Relaxed structures from a DFT study of these cases:
- a 2-atom Cu cluster on bare wurtzite ZnO(10-10)
- a single Cu adatom on bare wurtzite ZnO(10-10)
- a 3-atom Cu cluster on bare wurtzite ZnO(10-10)
- a 4-atom Cu cluster on bare wurtzite ZnO(10-10)
- a 5-atom Cu cluster on bare wurtzite ZnO(10-10)
- a 6-atom Cu cluster on bare wurtzite ZnO(10-10)

They can include metastable forms and reference structures, such as a clean host or a free molecule. Learned potentials proposed many of the starting structures, and made any amorphous part.

A slab (Cu2O64Zn64), relaxed in r2SCAN+rVV10 with the first 64 atoms held:
130
Lattice="12.9027 0 0 0 10.3924 0 0 0 27.8" pbc="T T F"
O 1.607 1.972 2
O 4.833 1.972 2
O 8.059 1.972 2
O 11.284 1.972 2
O 1.607 7.168 2
O 4.833 7.168 2
O 8.059 7.168 2
O 11.284 7.168 2
Zn 1.607 0.163 2.344
Zn 4.833 0.163 2.344
Zn 8.059 0.163 2.344
Zn 11.284 0.163 2.344
Zn 1.607 5.359 2.344
Zn 4.833 5.359 2.344
Zn 8.059 5.359 2.344
Zn 11.284 5.359 2.344
Zn 3.22 2.578 2.815
Zn 6.446 2.578 2.815
Zn 9.671 2.578 2.815
Zn 12.897 2.578 2.815
Zn 3.22 7.774 2.815
Zn 6.446 7.774 2.815
Zn 9.671 7.774 2.815
Zn 12.897 7.774 2.815
O 3.22 4.541 2.964
O 6.446 4.541 2.964
O 9.671 4.541 2.964
O 12.897 4.541 2.964
O 3.22 9.737 2.964
O 6.446 9.737 2.964
O 9.671 9.737 2.964
O 12.897 9.737 2.964
O 3.22 1.941 4.765
O 6.446 1.941 4.765
O 9.671 1.941 4.765
O 12.897 1.941 4.765
O 3.22 7.137 4.765
O 6.446 7.137 4.765
O 9.671 7.137 4.765
O 12.897 7.137 4.765
Zn 3.22 5.179 4.878
Zn 6.446 5.179 4.878
Zn 9.671 5.179 4.878
Zn 12.897 5.179 4.878
Zn 3.22 10.376 4.878
Zn 6.446 10.376 4.878
Zn 9.671 10.376 4.878
Zn 12.897 10.376 4.878
Zn 1.607 2.556 5.675
Zn 4.833 2.556 5.675
Zn 8.059 2.556 5.675
Zn 11.284 2.556 5.675
Zn 1.607 7.752 5.675
Zn 4.833 7.752 5.675
Zn 8.059 7.752 5.675
Zn 11.284 7.752 5.675
O 1.607 4.53 5.758
O 4.833 4.53 5.758
O 8.059 4.53 5.758
O 11.284 4.53 5.758
O 1.607 9.726 5.758
O 4.833 9.726 5.758
O 8.059 9.726 5.758
O 11.284 9.726 5.758
O 4.805 1.927 7.531
O 8.087 1.927 7.531
O 1.626 1.942 7.581
O 11.265 1.942 7.581
Zn 4.79 5.167 7.619
Zn 8.102 5.167 7.619
O 1.613 7.12 7.567
O 4.816 7.136 7.559
O 8.075 7.136 7.559
O 11.279 7.12 7.567
Zn 1.617 10.355 7.649
Zn 4.824 10.354 7.637
Zn 8.068 10.354 7.637
Zn 11.274 10.355 7.649
Zn 1.616 5.138 7.66
Zn 11.276 5.138 7.66
Zn 6.445 2.61 8.345
Zn 12.897 2.567 8.448
Zn 6.446 7.759 8.417
Zn 12.897 7.773 8.439
Zn 3.25 2.576 8.501
Zn 9.642 2.577 8.501
O 6.446 4.571 8.458
Zn 3.215 7.77 8.468
Zn 9.677 7.77 8.469
O 6.446 9.706 8.515
O 3.23 4.54 8.603
O 9.661 4.541 8.603
O 12.897 4.528 8.563
O 3.227 9.732 8.583
O 9.665 9.732 8.584
O 12.897 9.734 8.55
O 6.446 1.941 10.141
Zn 6.445 5.168 10.322
O 6.446 7.143 10.342
Zn 6.446 0.016 10.4
O 12.897 1.938 10.376
O 3.26 1.961 10.416
O 9.633 1.961 10.415
O 3.256 7.112 10.388
O 9.635 7.115 10.389
O 12.897 7.131 10.356
Zn 12.897 5.163 10.514
Zn 3.233 10.383 10.531
Zn 9.658 10.383 10.531
Zn 12.896 10.356 10.507
Zn 3.291 5.128 10.57
Zn 9.601 5.13 10.57
Zn 1.617 2.752 10.989
Zn 11.275 2.753 10.989
Zn 1.622 7.925 10.972
Zn 11.27 7.924 10.974
Zn 4.849 7.984 10.985
Zn 8.042 7.986 10.986
Zn 4.909 2.55 11.248
Zn 7.983 2.55 11.245
O 1.626 4.57 11.325
O 11.266 4.571 11.325
O 1.616 9.741 11.311
O 11.275 9.74 11.312
O 4.94 4.518 11.375
O 7.952 4.519 11.374
O 4.877 9.797 11.36
O 8.014 9.799 11.362
Cu 6.449 3.738 12.647
Cu 6.447 1.411 12.891

A slab (Cu2O64Zn64), relaxed in r2SCAN+rVV10 with the first 64 atoms held:
130
Lattice="12.9027 0 0 0 10.3924 0 0 0 27.8" pbc="T T F"
O 1.607 1.972 2
O 4.833 1.972 2
O 8.059 1.972 2
O 11.284 1.972 2
O 1.607 7.168 2
O 4.833 7.168 2
O 8.059 7.168 2
O 11.284 7.168 2
Zn 1.607 0.163 2.344
Zn 4.833 0.163 2.344
Zn 8.059 0.163 2.344
Zn 11.284 0.163 2.344
Zn 1.607 5.359 2.344
Zn 4.833 5.359 2.344
Zn 8.059 5.359 2.344
Zn 11.284 5.359 2.344
Zn 3.22 2.578 2.815
Zn 6.446 2.578 2.815
Zn 9.671 2.578 2.815
Zn 12.897 2.578 2.815
Zn 3.22 7.774 2.815
Zn 6.446 7.774 2.815
Zn 9.671 7.774 2.815
Zn 12.897 7.774 2.815
O 3.22 4.541 2.964
O 6.446 4.541 2.964
O 9.671 4.541 2.964
O 12.897 4.541 2.964
O 3.22 9.737 2.964
O 6.446 9.737 2.964
O 9.671 9.737 2.964
O 12.897 9.737 2.964
O 3.22 1.941 4.765
O 6.446 1.941 4.765
O 9.671 1.941 4.765
O 12.897 1.941 4.765
O 3.22 7.137 4.765
O 6.446 7.137 4.765
O 9.671 7.137 4.765
O 12.897 7.137 4.765
Zn 3.22 5.179 4.878
Zn 6.446 5.179 4.878
Zn 9.671 5.179 4.878
Zn 12.897 5.179 4.878
Zn 3.22 10.376 4.878
Zn 6.446 10.376 4.878
Zn 9.671 10.376 4.878
Zn 12.897 10.376 4.878
Zn 1.607 2.556 5.675
Zn 4.833 2.556 5.675
Zn 8.059 2.556 5.675
Zn 11.284 2.556 5.675
Zn 1.607 7.752 5.675
Zn 4.833 7.752 5.675
Zn 8.059 7.752 5.675
Zn 11.284 7.752 5.675
O 1.607 4.53 5.758
O 4.833 4.53 5.758
O 8.059 4.53 5.758
O 11.284 4.53 5.758
O 1.607 9.726 5.758
O 4.833 9.726 5.758
O 8.059 9.726 5.758
O 11.284 9.726 5.758
O 1.625 1.933 7.536
O 11.277 1.925 7.539
O 4.813 1.939 7.576
O 8.076 1.937 7.577
Zn 4.841 5.15 7.644
Zn 1.628 5.157 7.636
Zn 11.258 5.155 7.633
O 1.624 7.131 7.556
O 4.83 7.132 7.564
O 8.058 7.121 7.561
O 11.267 7.129 7.556
Zn 1.615 10.365 7.626
Zn 4.817 10.359 7.649
Zn 8.06 10.355 7.65
Zn 11.274 10.352 7.632
Zn 8.069 5.14 7.652
Zn 0.002 2.63 8.379
Zn 6.444 2.568 8.447
Zn 12.897 7.718 8.43
Zn 6.447 7.779 8.439
Zn 3.19 2.585 8.499
Zn 9.703 2.563 8.496
O 12.892 4.583 8.515
Zn 3.223 7.776 8.457
Zn 9.663 7.77 8.455
O 0.003 9.68 8.498
O 3.229 4.546 8.553
O 6.452 4.53 8.551
O 9.676 4.526 8.575
O 3.2 9.739 8.593
O 6.436 9.738 8.556
O 9.675 9.73 8.571
O 0.017 1.929 10.178
Zn 12.839 0 10.332
O 6.447 1.94 10.373
O 9.733 1.945 10.415
O 3.178 1.963 10.402
O 3.201 7.147 10.379
O 6.447 7.131 10.352
O 9.68 7.093 10.365
O 12.895 7.115 10.359
Zn 3.217 0.012 10.511
Zn 3.204 5.148 10.504
Zn 9.718 5.111 10.538
Zn 12.898 5.114 10.469
Zn 6.463 5.159 10.5
Zn 6.434 10.366 10.513
Zn 9.679 10.375 10.525
Zn 8.085 2.735 10.981
Zn 4.816 2.762 10.977
Zn 1.585 7.916 11.008
Zn 4.838 7.94 10.975
Zn 8.071 7.932 10.966
Zn 11.278 7.933 10.968
Zn 11.406 2.624 11.184
Zn 1.546 2.651 11.306
O 1.601 4.542 11.298
O 4.838 4.578 11.307
O 8.071 4.55 11.321
O 8.058 9.744 11.309
O 11.321 9.746 11.31
O 4.809 9.752 11.327
O 11.323 4.5 11.37
O 1.559 9.76 11.402
Cu 0.909 0.685 12.626
Cu 0.024 2.709 13.219

A slab (Cu2O64Zn64), relaxed in r2SCAN+rVV10 with the first 64 atoms held:
130
Lattice="12.9027 0 0 0 10.3924 0 0 0 27.8" pbc="T T F"
O 1.607 1.972 2
O 4.833 1.972 2
O 8.059 1.972 2
O 11.284 1.972 2
O 1.607 7.168 2
O 4.833 7.168 2
O 8.059 7.168 2
O 11.284 7.168 2
Zn 1.607 0.163 2.344
Zn 4.833 0.163 2.344
Zn 8.059 0.163 2.344
Zn 11.284 0.163 2.344
Zn 1.607 5.359 2.344
Zn 4.833 5.359 2.344
Zn 8.059 5.359 2.344
Zn 11.284 5.359 2.344
Zn 3.22 2.578 2.815
Zn 6.446 2.578 2.815
Zn 9.671 2.578 2.815
Zn 12.897 2.578 2.815
Zn 3.22 7.774 2.815
Zn 6.446 7.774 2.815
Zn 9.671 7.774 2.815
Zn 12.897 7.774 2.815
O 3.22 4.541 2.964
O 6.446 4.541 2.964
O 9.671 4.541 2.964
O 12.897 4.541 2.964
O 3.22 9.737 2.964
O 6.446 9.737 2.964
O 9.671 9.737 2.964
O 12.897 9.737 2.964
O 3.22 1.941 4.765
O 6.446 1.941 4.765
O 9.671 1.941 4.765
O 12.897 1.941 4.765
O 3.22 7.137 4.765
O 6.446 7.137 4.765
O 9.671 7.137 4.765
O 12.897 7.137 4.765
Zn 3.22 5.179 4.878
Zn 6.446 5.179 4.878
Zn 9.671 5.179 4.878
Zn 12.897 5.179 4.878
Zn 3.22 10.376 4.878
Zn 6.446 10.376 4.878
Zn 9.671 10.376 4.878
Zn 12.897 10.376 4.878
Zn 1.607 2.556 5.675
Zn 4.833 2.556 5.675
Zn 8.059 2.556 5.675
Zn 11.284 2.556 5.675
Zn 1.607 7.752 5.675
Zn 4.833 7.752 5.675
Zn 8.059 7.752 5.675
Zn 11.284 7.752 5.675
O 1.607 4.53 5.758
O 4.833 4.53 5.758
O 8.059 4.53 5.758
O 11.284 4.53 5.758
O 1.607 9.726 5.758
O 4.833 9.726 5.758
O 8.059 9.726 5.758
O 11.284 9.726 5.758
O 11.283 1.928 7.545
O 1.59 1.937 7.565
O 4.833 1.933 7.566
O 8.079 1.938 7.568
Zn 4.833 5.149 7.644
Zn 1.618 5.151 7.638
Zn 8.049 5.15 7.638
Zn 11.283 5.155 7.636
O 1.615 7.129 7.557
O 4.833 7.128 7.56
O 8.052 7.129 7.557
O 11.283 7.134 7.56
Zn 1.605 10.36 7.638
Zn 4.833 10.352 7.647
Zn 8.062 10.361 7.639
Zn 11.284 10.358 7.63
Zn 3.208 2.573 8.447
Zn 6.458 2.573 8.446
Zn 0.001 7.76 8.435
Zn 3.223 7.78 8.441
Zn 6.443 7.779 8.44
Zn 9.665 7.762 8.437
Zn 9.705 2.591 8.479
Zn 12.865 2.594 8.469
O -0.001 4.553 8.53
O 9.666 4.55 8.533
O 3.223 4.533 8.554
O 6.443 4.533 8.554
O 3.214 9.738 8.56
O 6.452 9.738 8.559
O 9.68 9.724 8.557
O 12.888 9.722 8.553
O 12.857 1.96 10.341
O 0.013 7.115 10.349
Zn 0.024 0.014 10.439
Zn 9.642 0.013 10.447
O 3.208 1.942 10.367
O 6.456 1.941 10.367
O 9.716 1.961 10.357
O 3.222 7.131 10.353
O 6.444 7.131 10.353
O 9.652 7.115 10.35
Zn 9.674 5.12 10.483
Zn 12.893 5.119 10.481
Zn 3.215 5.161 10.504
Zn 6.448 5.162 10.503
Zn 3.213 10.373 10.514
Zn 6.45 10.372 10.512
Zn 1.569 2.739 10.989
Zn 8.094 2.74 10.985
Zn 4.832 2.756 10.969
Zn 11.285 7.828 10.972
Zn 1.614 7.949 10.971
Zn 8.051 7.949 10.972
Zn 4.833 7.95 10.969
O 1.607 4.556 11.324
O 4.832 4.565 11.32
O 8.055 4.556 11.322
O 11.284 4.558 11.291
O 11.284 9.673 11.32
O 1.586 9.758 11.324
O 4.832 9.759 11.319
O 8.077 9.759 11.325
Zn 11.29 2.665 11.431
Cu 11.332 0.563 12.683
Cu 11.419 2.5 13.81

A slab (Cu2O64Zn64), relaxed in PBEsol with the first 64 atoms held:
130
Lattice="12.9027 0 0 0 10.3924 0 0 0 27.8" pbc="T T F"
O 1.607 1.972 2
O 4.833 1.972 2
O 8.059 1.972 2
O 11.284 1.972 2
O 1.607 7.168 2
O 4.833 7.168 2
O 8.059 7.168 2
O 11.284 7.168 2
Zn 1.607 0.163 2.344
Zn 4.833 0.163 2.344
Zn 8.059 0.163 2.344
Zn 11.284 0.163 2.344
Zn 1.607 5.359 2.344
Zn 4.833 5.359 2.344
Zn 8.059 5.359 2.344
Zn 11.284 5.359 2.344
Zn 3.22 2.578 2.815
Zn 6.446 2.578 2.815
Zn 9.671 2.578 2.815
Zn 12.897 2.578 2.815
Zn 3.22 7.774 2.815
Zn 6.446 7.774 2.815
Zn 9.671 7.774 2.815
Zn 12.897 7.774 2.815
O 3.22 4.541 2.964
O 6.446 4.541 2.964
O 9.671 4.541 2.964
O 12.897 4.541 2.964
O 3.22 9.737 2.964
O 6.446 9.737 2.964
O 9.671 9.737 2.964
O 12.897 9.737 2.964
O 3.22 1.941 4.765
O 6.446 1.941 4.765
O 9.671 1.941 4.765
O 12.897 1.941 4.765
O 3.22 7.137 4.765
O 6.446 7.137 4.765
O 9.671 7.137 4.765
O 12.897 7.137 4.765
Zn 3.22 5.179 4.878
Zn 6.446 5.179 4.878
Zn 9.671 5.179 4.878
Zn 12.897 5.179 4.878
Zn 3.22 10.376 4.878
Zn 6.446 10.376 4.878
Zn 9.671 10.376 4.878
Zn 12.897 10.376 4.878
Zn 1.607 2.556 5.675
Zn 4.833 2.556 5.675
Zn 8.059 2.556 5.675
Zn 11.284 2.556 5.675
Zn 1.607 7.752 5.675
Zn 4.833 7.752 5.675
Zn 8.059 7.752 5.675
Zn 11.284 7.752 5.675
O 1.607 4.53 5.758
O 4.833 4.53 5.758
O 8.059 4.53 5.758
O 11.284 4.53 5.758
O 1.607 9.726 5.758
O 4.833 9.726 5.758
O 8.059 9.726 5.758
O 11.284 9.726 5.758
O 1.626 1.935 7.542
O 11.275 1.927 7.545
O 4.812 1.94 7.582
O 8.075 1.938 7.582
Zn 4.84 5.149 7.648
Zn 1.627 5.157 7.639
Zn 11.259 5.154 7.638
O 1.624 7.133 7.562
O 4.829 7.133 7.57
O 8.059 7.122 7.566
O 11.268 7.13 7.561
Zn 1.617 10.365 7.629
Zn 11.272 10.352 7.634
Zn 8.069 5.14 7.655
Zn 4.82 10.358 7.652
Zn 8.06 10.354 7.652
Zn 0.001 2.631 8.386
Zn 12.897 7.722 8.44
Zn 6.447 7.779 8.446
Zn 3.19 2.587 8.509
Zn 6.444 2.571 8.454
Zn 9.701 2.566 8.504
O 12.893 4.585 8.531
Zn 3.223 7.778 8.466
Zn 9.664 7.771 8.463
O 0.003 9.686 8.509
O 6.451 4.534 8.563
O 9.675 4.53 8.587
O 3.228 4.55 8.566
O 3.202 9.744 8.603
O 6.438 9.741 8.568
O 9.675 9.734 8.582
O 0.014 1.934 10.19
Zn 12.832 0.002 10.343
O 6.446 1.94 10.384
O 9.732 1.946 10.428
O 3.174 1.968 10.42
O 3.202 7.148 10.395
O 6.448 7.13 10.366
O 9.679 7.095 10.379
O 12.895 7.118 10.375
Zn 3.227 0.017 10.522
Zn 3.205 5.149 10.522
Zn 12.899 5.115 10.489
Zn 6.462 5.16 10.517
Zn 6.438 10.367 10.528
Zn 9.678 10.377 10.54
Zn 9.713 5.114 10.555
Zn 4.818 2.777 10.969
Zn 8.083 2.75 10.974
Zn 1.586 7.931 11.009
Zn 11.276 7.949 10.965
Zn 4.84 7.957 10.969
Zn 8.07 7.95 10.96
Zn 11.402 2.646 11.182
Zn 1.538 2.663 11.314
O 1.602 4.551 11.328
O 4.839 4.586 11.335
O 8.069 4.558 11.35
O 8.059 9.754 11.339
O 11.32 9.757 11.34
O 11.32 4.516 11.396
O 1.567 9.769 11.42
O 4.814 9.762 11.355
Cu 0.892 0.683 12.618
Cu 0.008 2.695 13.223

A slab (Cu2O64Zn64), relaxed in rev-vdW-DF2 with the first 64 atoms held:
130
Lattice="12.9027 0 0 0 10.3924 0 0 0 27.8" pbc="T T F"
O 1.607 1.972 2
O 4.833 1.972 2
O 8.059 1.972 2
O 11.284 1.972 2
O 1.607 7.168 2
O 4.833 7.168 2
O 8.059 7.168 2
O 11.284 7.168 2
Zn 1.607 0.163 2.344
Zn 4.833 0.163 2.344
Zn 8.059 0.163 2.344
Zn 11.284 0.163 2.344
Zn 1.607 5.359 2.344
Zn 4.833 5.359 2.344
Zn 8.059 5.359 2.344
Zn 11.284 5.359 2.344
Zn 3.22 2.578 2.815
Zn 6.446 2.578 2.815
Zn 9.671 2.578 2.815
Zn 12.897 2.578 2.815
Zn 3.22 7.774 2.815
Zn 6.446 7.774 2.815
Zn 9.671 7.774 2.815
Zn 12.897 7.774 2.815
O 3.22 4.541 2.964
O 6.446 4.541 2.964
O 9.671 4.541 2.964
O 12.897 4.541 2.964
O 3.22 9.737 2.964
O 6.446 9.737 2.964
O 9.671 9.737 2.964
O 12.897 9.737 2.964
O 3.22 1.941 4.765
O 6.446 1.941 4.765
O 9.671 1.941 4.765
O 12.897 1.941 4.765
O 3.22 7.137 4.765
O 6.446 7.137 4.765
O 9.671 7.137 4.765
O 12.897 7.137 4.765
Zn 3.22 5.179 4.878
Zn 6.446 5.179 4.878
Zn 9.671 5.179 4.878
Zn 12.897 5.179 4.878
Zn 3.22 10.376 4.878
Zn 6.446 10.376 4.878
Zn 9.671 10.376 4.878
Zn 12.897 10.376 4.878
Zn 1.607 2.556 5.675
Zn 4.833 2.556 5.675
Zn 8.059 2.556 5.675
Zn 11.284 2.556 5.675
Zn 1.607 7.752 5.675
Zn 4.833 7.752 5.675
Zn 8.059 7.752 5.675
Zn 11.284 7.752 5.675
O 1.607 4.53 5.758
O 4.833 4.53 5.758
O 8.059 4.53 5.758
O 11.284 4.53 5.758
O 1.607 9.726 5.758
O 4.833 9.726 5.758
O 8.059 9.726 5.758
O 11.284 9.726 5.758
O 1.623 1.936 7.567
O 4.812 1.942 7.604
O 8.075 1.939 7.604
O 11.277 1.929 7.57
O 1.624 7.132 7.582
O 4.831 7.134 7.59
O 8.059 7.125 7.587
O 11.268 7.13 7.581
Zn 1.626 5.144 7.662
Zn 4.839 5.139 7.672
Zn 8.068 5.132 7.679
Zn 11.259 5.143 7.662
Zn 4.824 10.35 7.676
Zn 8.061 10.345 7.678
Zn 11.271 10.344 7.657
Zn 1.618 10.354 7.652
Zn 0.001 2.609 8.463
Zn 6.444 2.558 8.513
Zn 12.897 7.709 8.494
Zn 3.224 7.762 8.521
Zn 6.448 7.766 8.506
Zn 9.665 7.759 8.521
Zn 3.189 2.571 8.569
Zn 9.7 2.553 8.561
O 3.228 4.547 8.624
O 6.45 4.534 8.623
O 9.674 4.53 8.644
O 12.893 4.579 8.587
O 0.003 9.687 8.564
O 6.439 9.74 8.629
O 9.675 9.735 8.643
O 3.204 9.741 8.657
O 0.016 1.932 10.294
O 6.449 7.127 10.441
O 12.894 7.112 10.441
Zn 12.842 10.378 10.416
O 6.445 1.936 10.46
O 9.731 1.944 10.503
O 3.168 1.959 10.499
O 3.207 7.139 10.463
O 9.68 7.097 10.453
Zn 3.204 5.13 10.598
Zn 6.46 5.146 10.594
Zn 9.711 5.105 10.63
Zn 12.898 5.099 10.56
Zn 3.228 10.389 10.592
Zn 6.439 10.353 10.608
Zn 9.682 10.364 10.621
Zn 4.812 2.748 11.119
Zn 8.082 2.728 11.123
Zn 1.588 7.889 11.146
Zn 4.84 7.93 11.118
Zn 8.07 7.924 11.111
Zn 11.28 7.926 11.111
Zn 11.396 2.629 11.319
O 1.6 4.548 11.441
Zn 1.537 2.647 11.452
O 11.318 4.515 11.503
O 4.838 4.576 11.454
O 8.067 4.555 11.467
O 1.566 9.749 11.521
O 8.062 9.748 11.459
O 4.813 9.755 11.472
O 11.331 9.753 11.454
Cu 0.902 0.631 12.789
Cu 12.9 2.655 13.415

A slab (Cu3O64Zn64, net moment 1 μB), relaxed in r2SCAN+rVV10 with the first 64 atoms held:
131
Lattice="12.9027 0 0 0 10.3924 0 0 0 27.8" pbc="T T F"
O 1.607 1.972 2
O 4.833 1.972 2
O 8.059 1.972 2
O 11.284 1.972 2
O 1.607 7.168 2
O 4.833 7.168 2
O 8.059 7.168 2
O 11.284 7.168 2
Zn 1.607 0.163 2.344
Zn 4.833 0.163 2.344
Zn 8.059 0.163 2.344
Zn 11.284 0.163 2.344
Zn 1.607 5.359 2.344
Zn 4.833 5.359 2.344
Zn 8.059 5.359 2.344
Zn 11.284 5.359 2.344
Zn 3.22 2.578 2.815
Zn 6.446 2.578 2.815
Zn 9.671 2.578 2.815
Zn 12.897 2.578 2.815
Zn 3.22 7.774 2.815
Zn 6.446 7.774 2.815
Zn 9.671 7.774 2.815
Zn 12.897 7.774 2.815
O 3.22 4.541 2.964
O 6.446 4.541 2.964
O 9.671 4.541 2.964
O 12.897 4.541 2.964
O 3.22 9.737 2.964
O 6.446 9.737 2.964
O 9.671 9.737 2.964
O 12.897 9.737 2.964
O 3.22 1.941 4.765
O 6.446 1.941 4.765
O 9.671 1.941 4.765
O 12.897 1.941 4.765
O 3.22 7.137 4.765
O 6.446 7.137 4.765
O 9.671 7.137 4.765
O 12.897 7.137 4.765
Zn 3.22 5.179 4.878
Zn 6.446 5.179 4.878
Zn 9.671 5.179 4.878
Zn 12.897 5.179 4.878
Zn 3.22 10.376 4.878
Zn 6.446 10.376 4.878
Zn 9.671 10.376 4.878
Zn 12.897 10.376 4.878
Zn 1.607 2.556 5.675
Zn 4.833 2.556 5.675
Zn 8.059 2.556 5.675
Zn 11.284 2.556 5.675
Zn 1.607 7.752 5.675
Zn 4.833 7.752 5.675
Zn 8.059 7.752 5.675
Zn 11.284 7.752 5.675
O 1.607 4.53 5.758
O 4.833 4.53 5.758
O 8.059 4.53 5.758
O 11.284 4.53 5.758
O 1.607 9.726 5.758
O 4.833 9.726 5.758
O 8.059 9.726 5.758
O 11.284 9.726 5.758
O 1.602 1.933 7.547
O 11.29 1.933 7.547
O 4.813 1.939 7.575
O 8.079 1.939 7.576
Zn 4.839 5.145 7.642
Zn 8.053 5.145 7.642
Zn 1.625 5.155 7.631
Zn 11.266 5.155 7.631
O 1.619 7.135 7.559
O 4.837 7.127 7.559
O 8.054 7.127 7.559
O 11.272 7.135 7.559
Zn 1.61 10.367 7.625
Zn 4.829 10.361 7.643
Zn 8.062 10.361 7.644
Zn 11.281 10.367 7.625
Zn 12.897 7.731 8.431
Zn 3.23 7.767 8.443
Zn 6.446 7.78 8.439
Zn 9.661 7.766 8.443
Zn 3.18 2.58 8.492
Zn 6.445 2.564 8.451
Zn 9.711 2.581 8.492
Zn 12.898 2.623 8.455
O 3.226 4.542 8.545
O 9.666 4.542 8.545
O 12.897 4.582 8.508
O 12.897 9.696 8.535
O 6.446 4.526 8.552
O 3.206 9.73 8.57
O 6.446 9.74 8.563
O 9.685 9.73 8.57
O 12.9 1.974 10.272
O 6.446 7.124 10.349
Zn 12.896 0.039 10.35
O 6.445 1.934 10.376
O 3.173 1.958 10.387
O 9.719 1.956 10.386
O 3.23 7.11 10.355
O 9.661 7.108 10.356
O 12.897 7.106 10.357
Zn 3.251 0.012 10.471
Zn 9.64 0.01 10.471
Zn 3.205 5.112 10.498
Zn 6.446 5.15 10.497
Zn 9.686 5.11 10.498
Zn 12.897 5.078 10.461
Zn 6.445 10.365 10.52
Zn 4.81 2.742 10.986
Zn 8.082 2.739 10.985
Zn 1.614 7.852 10.98
Zn 4.839 7.933 10.974
Zn 8.053 7.934 10.974
Zn 11.276 7.854 10.979
O 1.598 4.536 11.306
O 11.293 4.531 11.305
O 4.834 4.558 11.318
O 8.057 4.555 11.318
O 1.598 9.698 11.337
O 4.819 9.743 11.329
O 8.071 9.744 11.329
O 11.293 9.699 11.337
Zn 1.561 2.649 11.392
Zn 11.334 2.645 11.386
Cu 1.247 0.601 12.691
Cu 11.643 0.602 12.695
Cu 12.9 2.398 13.408

A slab (Cu3O64Zn64, net moment 1 μB), relaxed in r2SCAN+rVV10 with the first 64 atoms held:
131
Lattice="12.9027 0 0 0 10.3924 0 0 0 27.8" pbc="T T F"
O 1.607 1.972 2
O 4.833 1.972 2
O 8.059 1.972 2
O 11.284 1.972 2
O 1.607 7.168 2
O 4.833 7.168 2
O 8.059 7.168 2
O 11.284 7.168 2
Zn 1.607 0.163 2.344
Zn 4.833 0.163 2.344
Zn 8.059 0.163 2.344
Zn 11.284 0.163 2.344
Zn 1.607 5.359 2.344
Zn 4.833 5.359 2.344
Zn 8.059 5.359 2.344
Zn 11.284 5.359 2.344
Zn 3.22 2.578 2.815
Zn 6.446 2.578 2.815
Zn 9.671 2.578 2.815
Zn 12.897 2.578 2.815
Zn 3.22 7.774 2.815
Zn 6.446 7.774 2.815
Zn 9.671 7.774 2.815
Zn 12.897 7.774 2.815
O 3.22 4.541 2.964
O 6.446 4.541 2.964
O 9.671 4.541 2.964
O 12.897 4.541 2.964
O 3.22 9.737 2.964
O 6.446 9.737 2.964
O 9.671 9.737 2.964
O 12.897 9.737 2.964
O 3.22 1.941 4.765
O 6.446 1.941 4.765
O 9.671 1.941 4.765
O 12.897 1.941 4.765
O 3.22 7.137 4.765
O 6.446 7.137 4.765
O 9.671 7.137 4.765
O 12.897 7.137 4.765
Zn 3.22 5.179 4.878
Zn 6.446 5.179 4.878
Zn 9.671 5.179 4.878
Zn 12.897 5.179 4.878
Zn 3.22 10.376 4.878
Zn 6.446 10.376 4.878
Zn 9.671 10.376 4.878
Zn 12.897 10.376 4.878
Zn 1.607 2.556 5.675
Zn 4.833 2.556 5.675
Zn 8.059 2.556 5.675
Zn 11.284 2.556 5.675
Zn 1.607 7.752 5.675
Zn 4.833 7.752 5.675
Zn 8.059 7.752 5.675
Zn 11.284 7.752 5.675
O 1.607 4.53 5.758
O 4.833 4.53 5.758
O 8.059 4.53 5.758
O 11.284 4.53 5.758
O 1.607 9.726 5.758
O 4.833 9.726 5.758
O 8.059 9.726 5.758
O 11.284 9.726 5.758
O 1.613 1.932 7.547
O 4.828 1.932 7.547
O 8.038 1.938 7.576
O 11.304 1.938 7.576
Zn 8.064 5.143 7.643
Zn 11.279 5.143 7.643
Zn 1.588 5.156 7.631
Zn 4.853 5.156 7.631
O 1.595 7.135 7.56
O 4.845 7.135 7.56
O 8.062 7.126 7.56
O 11.28 7.126 7.56
Zn 1.605 10.365 7.626
Zn 4.835 10.365 7.626
Zn 8.055 10.36 7.644
Zn 11.287 10.36 7.644
Zn 3.221 2.624 8.45
Zn 3.22 7.73 8.433
Zn 6.457 7.767 8.445
Zn 9.671 7.778 8.44
Zn 12.886 7.766 8.445
Zn 0.034 2.578 8.493
Zn 6.406 2.579 8.494
Zn 9.671 2.563 8.451
O 6.451 4.541 8.549
O 12.892 4.54 8.549
O 3.22 4.583 8.509
O 3.22 9.696 8.539
O 9.672 4.525 8.554
O 0.008 9.73 8.571
O 6.432 9.73 8.571
O 9.671 9.739 8.564
O 3.223 1.974 10.267
Zn 3.219 0.041 10.354
O 9.671 1.933 10.377
O 0.04 1.955 10.389
O 6.399 1.956 10.39
O 3.22 7.105 10.36
O 6.456 7.11 10.359
O 9.672 7.123 10.351
O 12.887 7.107 10.358
Zn 6.477 0.01 10.473
Zn 12.863 0.008 10.472
Zn 0.011 5.109 10.502
Zn 3.22 5.077 10.461
Zn 6.43 5.112 10.502
Zn 9.672 5.15 10.5
Zn 9.671 10.364 10.522
Zn 8.036 2.741 10.989
Zn 11.306 2.739 10.987
Zn 1.6 7.853 10.982
Zn 4.839 7.851 10.984
Zn 8.065 7.931 10.978
Zn 11.279 7.93 10.979
O 1.619 4.53 11.312
O 4.822 4.536 11.313
O 8.06 4.558 11.321
O 11.283 4.556 11.322
O 1.615 9.699 11.341
O 4.824 9.697 11.341
O 8.045 9.742 11.332
O 11.296 9.741 11.332
Zn 1.657 2.642 11.383
Zn 4.787 2.648 11.39
Cu 1.972 0.606 12.691
Cu 4.458 0.606 12.685
Cu 3.221 2.427 13.378
